Relaxed crystal structures

Ir2ZrIn (I4/mmm), relaxed in r2SCAN:
{"group": "I4/mmm", "cell": {"a": 4.329, "c": 7.295}, "sites": [["Ir", "4d", 0, 0.5, 0.25], ["Zr", "2a", 0, 0, 0], ["In", "2b", 0, 0, 0.5]]}

ZrIrBe (Pmma), relaxed in r2SCAN:
{"group": "Pmma", "cell": {"a": 11.643, "b": 3.351, "c": 6.667}, "sites": [["Zr", "2e", 0.25, 0, 0.147], ["Zr", "4i", 0.0457, 0, 0.75], ["Ir", "2f", 0.25, 0.5, 0.802], ["Ir", "4j", 0.1268, 0.5, 0.425], ["Be", "2e", 0.25, 0, 0.5535], ["Be", "4j", 0.0888, 0.5, 0.0517]]}
